Relaxed structures from a DFT study of an ordered monolayer of the carboxylic acid C13H26O2 (R-COOH → RCOO* + H*, R = dodecyl, H* on a surface anion) on bare α-Al2O3(0001)

They can include metastable forms, forms that only their symmetry keeps from distorting, and reference structures, such as a clean host or a free molecule. Many lattices were held, and may come from another functional. Learned potentials proposed many of the starting structures, and made any amorphous part.

A slab (8 Al, 13 C, 26 H and 14 O atoms), relaxed in rev-vdW-DF2 with the first 5 atoms held:
61
Lattice="4.4914 -1.5559 0 -0.8983 4.6676 0 0 0 42" pbc="T T F"
Al 0.001 0 1
O 2.917 -0.966 1.137
O 1.299 1.069 1.137
O 3.871 1.453 1.137
Al 0.899 2.593 2.002
Al 2.696 0.518 2.3
O -0.214 1.619 3.289
O 2.295 2.111 3.302
O 0.617 4.047 3.305
Al 4.488 -1.553 4.184
Al 0.905 2.594 4.635
O 3.128 -1.068 5.506
O 1.092 0.965 5.52
O 3.866 1.633 5.49
Al 2.667 0.513 6.445
Al -0.861 4.601 6.783
O 1.583 -0.493 7.601
O 2.494 1.963 7.641
O 4.155 -0.062 7.824
Al 1.022 2.605 8.28
H 3.599 -0.127 8.711
O 2.995 0.012 10.117
O 0.978 2.729 10.067
C 1.317 3.856 10.638
H -0.364 4.425 11.758
C 1.582 -0.528 11.978
H 2.293 1.489 12.164
H 0.622 3.194 12.541
C 2.284 0.567 12.769
H 3.345 0.287 12.906
H 0.588 1.123 13.998
C 1.648 0.83 14.132
H 2.39 2.849 14.346
H 1.625 -0.106 14.722
C 2.373 1.909 14.93
H 3.434 1.616 15.055
H 0.699 2.471 16.181
C 1.759 2.175 16.303
H 3.4 -0.474 16.53
H 1.741 1.234 16.885
C 2.49 3.248 17.105
H 3.551 2.955 17.223
H 0.815 3.793 18.36
C 1.874 3.494 18.481
H 3.512 0.842 18.755
H 1.853 2.543 19.047
C 3.5 -0.116 19.308
H 0.069 1.146 19.423
H 1.821 0.402 20.57
C 2.879 0.096 20.688
H 3.629 2.1 21.018
H 2.85 -0.87 21.227
C 3.606 1.127 21.546
H 0.174 2.38 21.662
H 1.927 1.637 22.801
C 2.976 1.31 22.926
H 0.186 0.185 23.328
H 2.926 0.33 23.434
C 3.72 2.307 23.809
H 0.262 3.529 24.001
H 3.223 2.435 24.784

A slab (8 Al, 13 C, 26 H and 14 O atoms), relaxed in rev-vdW-DF2 with the first 5 atoms held:
61
Lattice="4.4914 -1.5559 0 -0.8983 4.6676 0 0 0 42" pbc="T T F"
Al 0.001 0 1
O 2.917 -0.966 1.137
O 1.299 1.069 1.137
O 3.871 1.453 1.137
Al 0.899 2.593 2.002
Al 2.695 0.52 2.3
O -0.219 1.622 3.306
O 2.299 2.115 3.289
O 0.619 4.043 3.303
Al 3.593 3.105 4.183
Al 0.894 2.596 4.636
O 1.146 0.975 5.491
O 3.855 1.685 5.506
O 2.214 3.573 5.52
Al 2.715 0.496 6.446
Al 0.041 0.064 6.783
O 1.546 -0.379 7.64
O 4.127 0.059 7.603
O 2.47 2.071 7.822
Al 0.828 2.692 8.277
H 2.805 1.626 8.71
O 2.988 1.037 10.121
O 0.745 2.6 10.063
C -0.398 2.332 10.639
H -0.044 0.591 11.758
C -0.316 1.643 11.978
H 2.074 -0.302 12.187
H 0.54 2.061 12.534
C 2.884 0.15 12.783
H 2.6 1.209 12.924
H 2.371 3.071 14.006
C 2.993 -0.533 14.144
H -0.021 3.766 14.387
H 3.822 -0.082 14.722
C 1.707 -0.446 14.961
H 1.432 0.618 15.089
H 1.182 2.493 16.21
C 0.906 3.558 16.333
H 3.282 1.628 16.586
H 2.633 -0.651 16.906
C -0.38 3.652 17.149
H 0.238 0.05 17.263
H 0.006 1.939 18.412
C -0.266 3.006 18.529
H 2.113 1.087 18.827
H 0.573 3.471 19.081
C 2.956 1.553 19.371
H 2.684 2.62 19.49
H 3.365 -0.16 20.627
C 3.096 0.907 20.748
H 0.988 0.547 21.085
H -0.544 2.925 21.285
C 1.842 1.013 21.613
H 1.574 2.08 21.735
H 2.248 -0.702 22.857
C 2.007 0.369 22.989
H 4.378 -1.484 23.395
H 2.881 0.814 23.495
C 0.775 0.509 23.878
H 0.552 1.569 24.08
H 0.913 0.004 24.848

A slab (8 Al, 13 C, 26 H and 14 O atoms), relaxed in rev-vdW-DF2 with the first 5 atoms held:
61
Lattice="4.4914 -1.5559 0 -0.8983 4.6676 0 0 0 42" pbc="T T F"
Al 0.001 0 1
O 2.917 -0.966 1.137
O 1.299 1.069 1.137
O 3.871 1.453 1.137
Al 0.899 2.593 2.002
Al 2.695 0.518 2.302
O -0.217 1.625 3.303
O 2.299 2.11 3.305
O 0.611 4.044 3.289
Al 0.004 0.002 4.184
Al 0.896 2.588 4.636
O 3.071 -1.053 5.49
O 1.105 0.938 5.507
O -0.609 3.243 5.523
Al 2.702 0.548 6.447
Al 3.515 3.114 6.784
O 4.042 -0.027 7.628
O 2.375 1.99 7.61
O 1.463 -0.447 7.833
Al 0.841 2.481 8.271
H 1.669 0.057 8.724
O 0.826 2.418 10.051
O 1.982 0.493 10.217
C 1.469 1.51 10.731
C 1.498 1.748 12.219
H 3.886 -0.285 12.342
H 1.424 2.832 12.389
H 2.452 1.383 12.632
H 0.462 -0.05 12.844
C 0.319 1.044 12.905
C 0.166 1.488 14.359
H 0.023 2.586 14.381
H 2.565 -0.574 14.53
H 1.109 1.297 14.907
C 3.5 -0.728 15.101
H 2.76 2.845 15.136
C 3.319 -0.187 16.519
H 3.173 0.91 16.471
H 0.323 3.995 16.698
H 4.253 -0.339 17.094
H 1.406 2.762 17.348
C 1.255 3.856 17.279
H 1.823 0.864 18.604
C 1.973 -0.231 18.68
H 3.467 2.408 18.889
H 2.908 -0.364 19.256
H 0.062 2.734 19.542
C -0.086 3.828 19.46
H 0.503 0.854 20.765
C -0.244 4.429 20.855
H 2.154 2.391 21.114
H 1.601 -0.364 21.414
C 3.104 2.276 21.67
H 3.261 1.185 21.774
H 3.68 -0.678 22.941
C 2.968 2.906 23.056
H 0.883 2.378 23.41
H -0.559 4.377 23.587
C 1.863 2.29 23.907
H 2.048 1.218 24.082
H 1.788 2.782 24.889

A slab (24 Al, 26 C, 52 H and 40 O atoms), relaxed in rev-vdW-DF2 with the first 15 atoms held:
142
Lattice="2.6948 7.7793 0 -5.3896 6.2234 0 0 0 42" pbc="T T F"
Al -0.897 4.668 1
Al -5.389 6.224 1
Al -1.796 9.335 1
O -0.621 3.009 1.137
O -2.472 5.258 1.137
O 0.401 5.737 1.137
O -4.091 7.293 1.137
O -1.519 7.677 1.137
O 1.121 8.369 1.137
O -3.37 9.925 1.137
O -0.498 10.404 1.137
O -2.417 12.344 1.137
Al 0.899 2.594 2.002
Al -3.592 4.149 2.002
Al 0.001 7.261 2.002
Al -2.694 6.739 2.302
Al 0.894 9.852 2.303
Al -3.59 11.413 2.302
O -0.21 1.617 3.3
O -2.18 3.664 3.324
O 0.601 4.041 3.294
O -3.882 5.61 3.313
O -1.118 6.292 3.287
O 1.401 6.771 3.296
O -3.091 8.348 3.3
O -0.278 8.712 3.282
O -2.024 10.947 3.323
Al -0.897 4.701 4.2
Al 2.675 7.77 4.213
Al -1.764 9.317 4.215
Al 0.893 2.594 4.522
Al 0.004 7.257 4.654
Al -0.9 11.912 4.661
O -2.294 5.159 5.5
O 0.205 5.605 5.489
O -1.525 7.893 5.473
O 1.301 8.264 5.485
O -0.708 10.272 5.508
O -2.402 12.587 5.529
O -0.536 3.164 5.619
O -4.269 7.254 5.58
O -3.303 9.787 5.591
Al 1.799 5.238 6.518
Al -2.621 6.761 6.509
Al 0.836 9.805 6.609
Al -0.983 4.693 6.817
Al 2.607 7.745 6.838
Al -1.789 9.321 6.871
Al 0.868 2.537 7.138
O -2.096 3.562 7.635
O -2.962 8.197 7.634
O -0.412 1.505 7.673
O 0.587 4.213 7.686
O -1.287 6.213 7.683
O 1.483 6.65 7.658
O -0.3 8.86 7.728
O -2.218 10.878 7.65
O -3.891 5.768 7.774
Al -0.025 7.249 8.349
Al -0.923 11.802 8.323
H 0.616 4.514 8.71
H -3.774 6.277 8.685
O -3.582 4.216 10.089
O 0.602 4.858 10.057
O 0.223 7.084 10.144
O -3.469 6.465 10.222
C -3.317 5.337 10.732
C 0.634 5.959 10.659
H -1.205 3.796 11.64
H -2.606 10.813 11.676
H 1.275 3.829 12.135
C -2.811 5.155 12.145
C 1.185 5.976 12.073
H -0.021 10.782 12.059
H 1.817 6.876 12.181
C -2.055 3.839 12.344
H -2.199 6.039 12.394
C -3.453 10.899 12.38
H -3.694 5.195 12.814
H 0.333 6.127 12.765
H -0.028 2.193 13.202
H -1.403 9.317 13.247
H 1.115 9.247 13.628
H -2.947 8.571 13.651
C -1.554 3.62 13.77
C -2.946 10.724 13.81
C -0.867 2.262 13.922
C -2.245 9.37 13.963
H -0.852 4.427 14.06
H -2.249 11.539 14.087
H -2.403 3.684 14.479
H -3.791 10.788 14.523
H -4.209 6.788 14.761
H -0.198 7.659 14.78
H -1.761 6.913 15.14
H 2.312 7.603 15.131
C -0.355 1.978 15.332
C -1.735 9.066 15.371
C -5.068 6.837 15.46
C -1.056 7.698 15.48
H 0.357 2.77 15.637
H -1.024 9.853 15.688
H -1.199 2.035 16.047
H -2.579 9.111 16.087
H -3.023 5.137 16.331
H 0.991 5.982 16.333
H -0.573 5.216 16.644
H -1.89 12.155 16.657
C -4.588 6.528 16.877
C -0.575 7.367 16.893
C -3.899 5.171 17.008
C 0.113 6.007 17.008
H -3.896 7.325 17.211
H 0.12 8.158 17.237
H -0.063 0.344 17.569
H -1.439 7.399 17.586
H -1.868 3.478 17.899
H -3.245 10.528 17.888
H 0.586 3.523 18.176
H -0.733 10.483 18.201
C -3.448 4.855 18.435
C 0.56 5.673 18.432
C -2.752 3.501 18.567
C 1.259 4.319 18.553
H -2.767 5.653 18.789
H 1.241 6.468 18.796
H -0.319 5.696 19.106
H -1.631 12.663 19.11
H -2.077 8.841 19.443
H -0.709 1.799 19.451
H -3.63 8.033 19.754
H 0.436 8.781 19.804
C -2.311 3.176 19.994
C -3.694 10.204 19.979
C -2.976 8.858 20.081
C 1.099 9.609 20.106
H -1.648 3.982 20.359
H -3.033 11.008 20.354
H 0.81 3.981 20.641
H -0.5 10.964 20.659
H -1.257 1.63 21.135
H -2.657 8.642 21.113

A slab (24 Al, 26 C, 52 H and 40 O atoms), relaxed in rev-vdW-DF2 with the first 15 atoms held:
142
Lattice="2.6948 7.7793 0 -5.3896 6.2234 0 0 0 42" pbc="T T F"
Al -0.897 4.668 1
Al -5.389 6.224 1
Al -1.796 9.335 1
O -0.621 3.009 1.137
O -2.472 5.258 1.137
O 0.401 5.737 1.137
O -4.091 7.293 1.137
O -1.519 7.677 1.137
O 1.121 8.369 1.137
O -3.37 9.925 1.137
O -0.498 10.404 1.137
O -2.417 12.344 1.137
Al 0.899 2.594 2.002
Al -3.592 4.149 2.002
Al 0.001 7.261 2.002
Al -1.799 2.076 2.304
Al -2.693 6.745 2.297
Al -3.59 11.406 2.301
O -0.223 1.631 3.286
O -2.192 3.679 3.325
O 0.603 4.051 3.316
O -3.857 5.601 3.291
O -1.12 6.286 3.313
O 1.396 6.767 3.284
O -3.09 8.341 3.286
O -0.286 8.712 3.296
O -2.002 10.951 3.295
Al -2.689 13.989 4.146
Al -0.901 4.679 4.225
Al -1.803 9.334 4.195
Al 0.881 2.627 4.626
Al 0.009 7.243 4.628
Al -3.58 4.138 4.653
O -4.286 7.204 5.426
O 1.324 8.25 5.436
O -0.675 3.237 5.55
O 0.188 5.632 5.548
O -1.495 7.882 5.506
O -3.177 9.814 5.481
O -0.643 10.294 5.538
O -2.395 12.555 5.458
O -2.272 5.167 5.609
Al -2.761 6.828 6.361
Al 0.924 9.753 6.411
Al -3.587 11.375 6.487
Al -5.349 6.248 6.714
Al -1.737 9.322 6.837
Al -0.897 4.685 6.874
O 1.649 6.663 7.541
O -0.383 1.571 7.598
O -3.795 5.875 7.607
O -2.898 8.203 7.628
O -2.188 10.84 7.648
O 0.615 4.206 7.683
O -0.191 8.907 7.703
O -1.093 6.28 7.976
O -2.169 3.799 8.09
Al -4.447 8.79 8.202
Al -1.252 12.095 8.326
Al 0.332 7.38 8.361
H -1.903 6.374 8.523
H -1.729 3.351 8.884
O -2.241 12.501 9.85
O -4.44 8.631 10.002
O 0.994 7.025 10.062
O -1.231 2.814 10.439
C 2.026 6.346 10.449
C -0.107 2.378 10.768
H -2.335 10.082 11.33
H -3.956 6.388 11.503
H 0.925 5.094 11.76
C 1.897 5.621 11.77
H -1.378 11.454 11.882
H -3.115 7.834 12.037
C 0.122 1.763 12.141
C -2.322 10.911 12.062
C -3.973 7.18 12.272
H -0.769 1.153 12.376
H 1.798 6.401 12.552
H 0.109 2.593 12.875
H -2.512 4.913 13.017
H -1.027 8.667 12.981
H -0.148 10.124 13.436
H -1.625 6.368 13.481
C -2.29 10.35 13.481
C -3.775 6.557 13.654
C -1.031 9.51 13.7
H -3.193 9.743 13.686
C -2.489 5.733 13.761
H -4.641 5.914 13.908
H -2.307 11.183 14.212
H -3.759 7.357 14.421
H -1.06 3.45 14.583
H 0.385 7.287 14.581
H -0.118 4.904 14.947
H 1.286 8.756 14.979
C -0.861 8.971 15.119
C -2.261 5.154 15.158
C -0.992 4.309 15.279
C 0.414 8.144 15.284
H -3.135 4.539 15.448
H -1.74 8.357 15.396
H -0.843 9.818 15.834
H -2.217 5.983 15.892
H 0.424 2.053 16.154
H 1.833 5.906 16.167
H -3.999 9.722 16.475
H -2.615 13.587 16.508
C -0.745 3.791 16.697
C 0.636 7.626 16.704
C 0.51 2.926 16.829
C 1.899 6.777 16.848
H -1.626 3.208 17.031
H -0.244 7.034 17.022
H -0.67 4.651 17.39
H 0.691 8.486 17.4
H -3.471 6.911 17.719
H -2.072 10.772 17.74
H -2.495 8.352 18.026
H -3.806 4.443 18.055
C 0.763 2.436 18.256
C 2.144 6.285 18.275
C -3.377 7.788 18.389
C -1.989 11.649 18.412
H -0.119 1.865 18.608
H 1.264 5.707 18.621
H 0.849 3.308 18.933
H 2.219 7.157 18.954
H -1.96 5.533 19.279
H -0.564 9.403 19.304
H -0.968 6.967 19.625
H -2.275 3.062 19.658
C -3.117 7.303 19.816
C -1.732 11.166 19.84
C -1.875 6.419 19.93
C -0.486 10.288 19.958
H -4.003 6.748 20.176
H -2.617 10.607 20.197
H -3.014 8.178 20.485
H -1.635 12.041 20.509
H -1.72 6.063 20.961
H -0.333 9.93 20.988

A slab (24 Al, 26 C, 52 H and 40 O atoms), relaxed in rev-vdW-DF2 with the first 15 atoms held:
142
Lattice="2.6948 7.7793 0 -5.3896 6.2234 0 0 0 42" pbc="T T F"
Al -0.897 4.668 1
Al -5.389 6.224 1
Al -1.796 9.335 1
O -0.621 3.009 1.137
O -2.472 5.258 1.137
O 0.401 5.737 1.137
O -4.091 7.293 1.137
O -1.519 7.677 1.137
O 1.121 8.369 1.137
O -3.37 9.925 1.137
O -0.498 10.404 1.137
O -2.417 12.344 1.137
Al 0.899 2.594 2.002
Al -3.592 4.149 2.002
Al 0.001 7.261 2.002
Al -1.796 2.075 2.302
Al 1.792 5.184 2.301
Al -2.69 6.745 2.303
O -0.223 1.627 3.292
O -2.193 3.683 3.299
O 0.617 4.046 3.288
O -3.891 5.596 3.301
O -1.118 6.273 3.32
O 1.415 6.775 3.32
O -3.096 8.33 3.283
O -0.28 8.726 3.31
O -2.009 10.957 3.301
Al -0.004 0.033 4.193
Al -0.871 4.646 4.227
Al -1.818 9.322 4.201
Al -3.594 4.152 4.533
Al 0.891 2.59 4.653
Al 0.004 7.256 4.657
O -0.626 3.225 5.495
O 0.219 5.622 5.527
O -4.273 7.16 5.484
O -1.521 7.913 5.461
O 1.324 8.234 5.52
O -3.184 9.819 5.466
O -2.389 5.128 5.589
O -0.676 10.399 5.578
O -2.345 12.515 5.644
Al 1.757 5.093 6.534
Al -2.659 6.806 6.482
Al -1.76 2.07 6.596
Al -0.026 0.057 6.796
Al -1.822 9.314 6.838
Al -0.87 4.665 6.887
Al -0.896 11.873 7.187
O -1.294 6.238 7.635
O -2.977 8.216 7.616
O -0.278 8.881 7.617
O -0.363 1.54 7.687
O -2.028 3.561 7.679
O 0.635 4.209 7.716
O -3.886 5.777 7.725
O -2.223 10.869 7.66
O 1.525 6.69 7.78
Al -0.135 7.319 8.328
Al -4.483 8.805 8.293
H 1.928 6.439 8.718
H -3.661 6.11 8.751
O -3.301 6.478 10.032
O 0.053 7.427 10.103
O -4.27 8.528 10.051
O 2.14 6.582 10.248
C -3.557 7.574 10.586
C 1.187 7.224 10.742
H -1.007 2.059 11.331
H -2.44 9.889 11.571
H 0.02 9.6 11.862
H -2.008 7.419 12.016
C -3.023 7.851 11.971
C 1.286 7.844 12.112
C 1.07 9.371 12.118
H -4.07 9.717 12.198
C -3.041 9.336 12.317
H 2.276 7.591 12.519
H -3.634 7.266 12.686
H -0.806 4.188 12.787
H 0.528 7.366 12.762
H -2.076 11.706 13.192
H -2.458 3.994 13.38
C -1.259 2.186 13.481
C -1.409 3.706 13.581
H -0.212 1.916 13.724
C -2.547 9.671 13.719
H 1.679 5.256 13.814
H -1.499 9.34 13.852
C -2.658 11.173 13.97
H -0.525 6.265 14.335
H 0.819 9.489 14.27
H -3.142 9.118 14.474
H -4.458 5.882 14.746
C -0.974 4.237 14.95
H -2.167 6.05 14.949
H 0.079 3.948 15.134
C -1.114 5.751 15.12
H 1.982 7.21 15.347
C -2.206 11.635 15.35
H -1.152 11.341 15.52
C -2.354 13.144 15.529
H -1.563 3.731 15.741
H -0.192 8.278 15.926
H -2.795 11.111 16.129
H -4.176 7.897 16.277
C -0.659 6.241 16.496
H -1.84 8.057 16.521
H 0.394 5.938 16.662
C -0.79 7.751 16.696
H -0.436 1.442 16.859
C -4.616 5.873 16.901
H -3.562 5.589 17.085
C -4.774 7.384 17.057
H -1.245 5.719 17.279
H 0.112 10.262 17.534
H -2.512 13.138 17.684
H -3.92 9.926 17.824
C -0.348 8.219 18.084
H -1.535 10.03 18.125
H 0.703 7.918 18.255
C -0.485 9.726 18.298
H -0.19 3.46 18.371
C -4.36 7.898 18.434
C 0.859 3.185 18.59
H -3.305 7.623 18.629
H -0.941 7.687 18.854
H -2.307 4.475 19.153
H -4.955 7.378 19.211
H 1.659 5.755 19.367
C -0.047 10.184 19.69
H -1.25 12.003 19.791
H -1.689 2.108 19.855
C -2.894 3.911 19.899
C 1.242 3.703 19.977
H 0.006 5.501 19.964
C 1.059 5.213 20.118
H -3.097 9.654 20.188
H -0.636 9.641 20.453
H 0.633 3.181 20.739
H -2.551 4.222 20.898
H 1.365 5.573 21.113

A slab (16 Al, 13 C, 26 H and 26 O atoms), relaxed in rev-vdW-DF2 with the first 10 atoms held:
81
Lattice="2.6948 7.7793 0 -4.4914 1.5559 0 0 0 42" pbc="T T F"
Al -4.49 1.556 1
Al -0.897 4.668 1
O -1.574 0.59 1.137
O -3.192 2.625 1.137
O -0.621 3.009 1.137
O -2.472 5.258 1.137
O 0.401 5.737 1.137
O -1.519 7.677 1.137
Al -3.592 4.149 2.002
Al 0.001 7.261 2.002
Al -1.796 2.074 2.301
Al -2.694 6.743 2.303
O -0.213 1.619 3.3
O -2.188 3.667 3.305
O 0.615 4.041 3.294
O -1.119 6.29 3.303
O 1.398 6.78 3.299
O -0.285 8.714 3.298
Al -0.889 4.672 4.198
Al 2.693 7.774 4.183
Al -3.584 4.149 4.613
Al -0.009 7.252 4.643
O -1.41 0.498 5.501
O -3.379 2.516 5.525
O -0.607 3.214 5.512
O -2.304 5.145 5.519
O 0.219 5.619 5.496
O -1.518 7.904 5.521
Al -1.779 2.087 6.453
Al 1.794 5.2 6.536
Al -0.907 4.69 6.799
Al 2.634 7.761 6.771
O -2.986 1.1 7.744
O -0.413 1.51 7.675
O -2.039 3.53 7.667
O 0.601 4.267 7.709
O -1.299 6.206 7.659
O 1.539 6.677 7.669
Al 0.88 2.604 7.871
Al 0.001 7.141 8.294
H -2.984 1.58 8.662
O -0.096 7.369 10.064
O -3.279 1.788 10.215
C -0.572 8.414 10.704
H 1.421 5.9 11.297
H -1.866 6.163 11.415
C -2.267 7.049 11.938
C -1.144 8.097 12.061
H -0.305 4.492 12.537
H -1.507 9.027 12.525
H 0.874 3.175 12.575
H -0.33 7.691 12.691
C 0.51 4.053 13.146
C 1.644 5.071 13.286
H -0.835 1.694 13.809
H -2.013 3.012 13.791
H 1.273 5.961 13.833
H -2.043 6.198 13.917
C -1.184 2.576 14.383
C -0.046 3.591 14.492
H -3.682 1.538 15.072
H 0.775 3.153 15.094
H -0.399 4.472 15.064
H 0.189 7.995 15.105
C -2.85 1.109 15.665
C -1.71 2.123 15.747
H -0.876 1.691 16.335
H -2.053 3.01 16.317
H 1.839 6.317 16.34
H -1.489 6.544 16.397
C -1.831 7.444 16.947
C -0.684 8.452 17.031
H -3.718 1.565 17.593
H 0.133 4.854 17.619
H 0.145 8.016 17.623
H -3.179 5.083 17.709
C 0.974 4.451 18.208
C -2.38 7.023 18.31
H 1.76 6.366 18.851
H -1.558 6.603 18.919
H 0.585 4.173 19.2

A slab (16 Al, 13 C, 26 H and 26 O atoms), relaxed in rev-vdW-DF2 with the first 10 atoms held:
81
Lattice="2.6948 7.7793 0 -4.4914 1.5559 0 0 0 42" pbc="T T F"
Al -4.49 1.556 1
Al -0.897 4.668 1
O -1.574 0.59 1.137
O -3.192 2.625 1.137
O -0.621 3.009 1.137
O -2.472 5.258 1.137
O 0.401 5.737 1.137
O -1.519 7.677 1.137
Al -3.592 4.149 2.002
Al 0.001 7.261 2.002
Al -1.796 2.073 2.301
Al 1.797 5.187 2.303
O -0.214 1.62 3.298
O -2.187 3.668 3.305
O 0.616 4.042 3.294
O -1.118 6.29 3.304
O 1.399 6.78 3.298
O -0.286 8.714 3.298
Al -0.888 4.672 4.199
Al 2.693 7.775 4.181
Al -3.582 4.151 4.613
Al -0.011 7.252 4.644
O -1.408 0.496 5.496
O -3.379 2.517 5.519
O -0.605 3.214 5.509
O -2.302 5.147 5.522
O 0.219 5.62 5.501
O -1.521 7.901 5.523
Al -1.779 2.085 6.444
Al 1.795 5.2 6.543
Al -0.905 4.69 6.802
Al 2.634 7.759 6.77
O -2.977 1.095 7.715
O -0.411 1.508 7.674
O -2.035 3.527 7.659
O 0.603 4.263 7.71
O -1.297 6.204 7.671
O 1.537 6.68 7.681
Al 0.885 2.599 7.864
Al -0.003 7.149 8.305
H -2.942 1.601 8.63
O -3.121 1.896 10.101
O -0.119 7.436 10.086
C -0.446 8.561 10.676
H -1.864 7.885 12.06
C -0.904 8.435 12.108
H 0.123 1.11 12.199
H -1.842 2.795 12.233
H -0.205 7.762 12.636
C -3.761 1.992 12.828
C -2.427 2.664 13.161
H -3.155 4.702 13.186
H -0.655 4.834 13.329
H -4.331 1.828 13.76
H -1.836 1.993 13.814
C -2.591 4.018 13.849
C -1.261 4.661 14.241
H -1.966 6.704 14.381
H 0.555 6.757 14.562
H -3.215 3.892 14.757
H -0.682 3.948 14.858
C -1.415 5.975 15.006
C -0.085 6.584 15.451
H -0.82 8.61 15.606
H -0.986 0.909 15.744
H -2.053 5.805 15.896
H 0.463 5.851 16.074
C -0.246 7.893 16.223
C -1.62 0.76 16.641
H -2.377 2.783 16.691
H 0.128 2.929 16.857
H -0.864 7.709 17.124
C -1.807 2.101 17.35
H 1.637 7.846 17.296
C -0.497 2.776 17.757
H -1.271 4.816 17.828
H -2.436 1.954 18.249
H 0.078 2.095 18.411
C -0.709 4.113 18.466
H 0.248 4.591 18.73
H -1.286 3.98 19.397

A slab (16 Al, 13 C, 26 H and 26 O atoms), relaxed in rev-vdW-DF2 with the first 10 atoms held:
81
Lattice="2.6948 7.7793 0 -4.4914 1.5559 0 0 0 42" pbc="T T F"
Al -4.49 1.556 1
Al -0.897 4.668 1
O -1.574 0.59 1.137
O -3.192 2.625 1.137
O -0.621 3.009 1.137
O -2.472 5.258 1.137
O 0.401 5.737 1.137
O -1.519 7.677 1.137
Al -3.592 4.149 2.002
Al 0.001 7.261 2.002
Al -1.799 2.067 2.305
Al -2.691 6.749 2.302
O -0.203 1.62 3.301
O -2.163 3.663 3.324
O 0.619 4.032 3.296
O -1.125 6.283 3.303
O 1.387 6.782 3.289
O -0.296 8.732 3.306
Al -0.867 4.681 4.21
Al 2.666 7.773 4.224
Al -3.579 4.133 4.55
Al -0.005 7.27 4.658
O -1.397 0.491 5.489
O -2.334 5.123 5.542
O 0.2 5.6 5.486
O -1.538 7.905 5.476
O -3.37 2.593 5.592
O -0.501 3.169 5.628
Al -2.676 6.794 6.497
Al -1.831 1.992 6.633
Al -0.929 4.703 6.838
Al 2.636 7.713 6.878
Al 0.855 2.502 7.253
O -2.039 3.556 7.648
O -1.306 6.231 7.641
O 1.46 6.632 7.633
O -3.02 1.062 7.691
O -0.434 1.473 7.711
O 0.624 4.21 7.712
Al -0.041 7.242 8.309
H 0.754 4.556 8.744
O 0.919 4.903 10.058
O 0.14 7.033 10.093
C 0.723 6.002 10.636
H -2.099 5.939 12.035
C 1.227 6.193 12.046
H 2.051 6.928 11.962
H -0.051 3.732 12.241
H 0.437 6.7 12.627
C -2.786 6.465 12.721
H -2.802 3.677 12.99
C 0.57 3.966 13.125
H -0.708 1.484 13.446
H -2.2 6.731 13.618
C -3.406 4.221 13.742
H -0.094 4.481 13.848
H -3.444 1.424 14.165
C -0.019 1.751 14.271
H -2.711 4.461 14.572
C -3.97 2.034 14.926
H 1.374 7.124 14.862
H -0.632 2.309 15.006
H -1.176 7.143 15.548
C 2.143 7.409 15.606
H -3.199 2.31 15.671
H 0.908 4.962 15.982
C -1.8 7.701 16.274
H 1.613 8.023 16.362
H -1.726 4.958 16.71
C 1.597 5.222 16.81
H 0.358 2.757 17.058
H -1.116 7.987 17.096
C -2.366 5.49 17.442
H 0.982 5.77 17.55
H -2.32 2.702 17.827
C 1.014 2.996 17.915
H -1.704 5.739 18.295
C -2.955 3.257 18.538
H 0.375 3.528 18.644
H -3.78 2.593 18.842
H -2.343 3.465 19.432
